Relaxed point defects in Lu3Ti13C8 (R-3m)

Each is one defect in a periodic cell, named by the atoms that it adds and removes. Nearby atoms may have rearranged, and its site needn't be the most stable one. Unless it was free, the lattice is the bulk crystal's, which may come from another functional.

O in place of one C atom (C31Lu12OTi52), relaxed in r2SCAN:
96
Lattice="6.2562 10.8361 0 6.2562 -10.8361 0 25.0249 14.4481 -10.277" pbc="T T T"
C 28.156 9.032 -10.276
O 25.028 14.45 -10.276
Ti 28.191 7.394 -9.003
Ti 26.755 9.881 -9.003
Ti 29.848 15.238 -9.004
Ti 32.72 15.238 -9.004
Ti 28.12 18.23 -9.004
Ti 29.556 20.717 -9.004
Lu 29.625 4.571 -8.946
Ti 25.028 7.226 -8.898
Ti 29.651 9.895 -8.945
Lu 25.028 12.535 -8.946
Ti 31.284 12.723 -8.945
Lu 26.685 15.407 -8.946
Ti 26.66 20.731 -8.945
Ti 21.833 12.605 -8.802
Ti 28.222 12.605 -8.802
Ti 25.027 18.139 -8.802
C 25.028 5.361 -7.841
C 23.413 8.158 -7.841
C 26.642 8.158 -7.841
C 23.471 2.698 -7.707
C 20.328 8.141 -7.707
C 21.885 10.838 -7.707
C 28.171 10.838 -7.707
C 20.328 13.534 -7.707
C 23.471 18.978 -7.707
C 23.423 13.523 -7.61
C 26.632 13.523 -7.61
C 25.027 16.303 -7.61
Ti 25.028 3.536 -6.62
Ti 21.832 9.07 -6.62
Ti 28.223 9.071 -6.619
Ti 23.392 0.946 -6.469
Lu 23.372 6.27 -6.465
Ti 18.771 8.949 -6.469
Lu 25.027 9.137 -6.466
Ti 20.407 11.782 -6.47
Ti 25.027 14.449 -6.519
Lu 20.426 17.106 -6.466
Ti 20.499 0.961 -6.416
Ti 21.932 3.443 -6.416
Ti 17.338 6.436 -6.416
Ti 20.204 6.436 -6.416
Ti 23.3 11.797 -6.416
Ti 21.867 14.28 -6.416
C 15.643 1.807 -5.137
C 12.515 7.225 -5.138
C 18.771 7.226 -5.138
C 15.643 12.643 -5.138
Ti 15.676 0.171 -3.858
Ti 14.243 2.654 -3.858
Ti 17.338 8.016 -3.859
Ti 20.205 8.016 -3.859
Ti 15.611 11.007 -3.859
Ti 17.044 13.49 -3.859
Lu 17.116 -2.655 -3.81
Ti 12.514 0.001 -3.756
Ti 17.136 2.669 -3.806
Lu 12.515 5.314 -3.81
Ti 18.771 5.503 -3.805
Lu 14.17 8.181 -3.81
Ti 14.151 13.505 -3.805
Ti 9.319 5.381 -3.655
Ti 15.711 5.38 -3.656
Ti 12.515 10.915 -3.656
C 12.515 -1.851 -2.665
C 10.911 0.928 -2.665
C 14.12 0.928 -2.665
C 10.958 -4.526 -2.568
C 7.816 0.917 -2.568
C 9.372 3.613 -2.568
C 15.658 3.613 -2.568
C 7.815 6.31 -2.568
C 10.958 11.754 -2.568
C 10.9 6.293 -2.434
C 14.13 6.293 -2.434
C 12.515 9.09 -2.434
Ti 12.515 -3.687 -1.473
Ti 9.32 1.846 -1.473
Ti 15.71 1.846 -1.473
Ti 12.515 7.225 -1.377
Ti 7.986 -6.266 -1.272
Ti 10.882 -6.28 -1.331
Ti 9.422 -3.779 -1.272
Lu 10.856 -0.956 -1.328
Ti 4.823 -0.787 -1.272
Ti 7.695 -0.787 -1.272
Ti 6.259 1.728 -1.331
Lu 12.515 1.916 -1.329
Ti 7.892 4.556 -1.331
Ti 10.788 4.57 -1.272
Ti 9.352 7.057 -1.272
Lu 7.917 9.88 -1.329
C 6.259 0.001 0.001
C 3.131 5.42 0.001
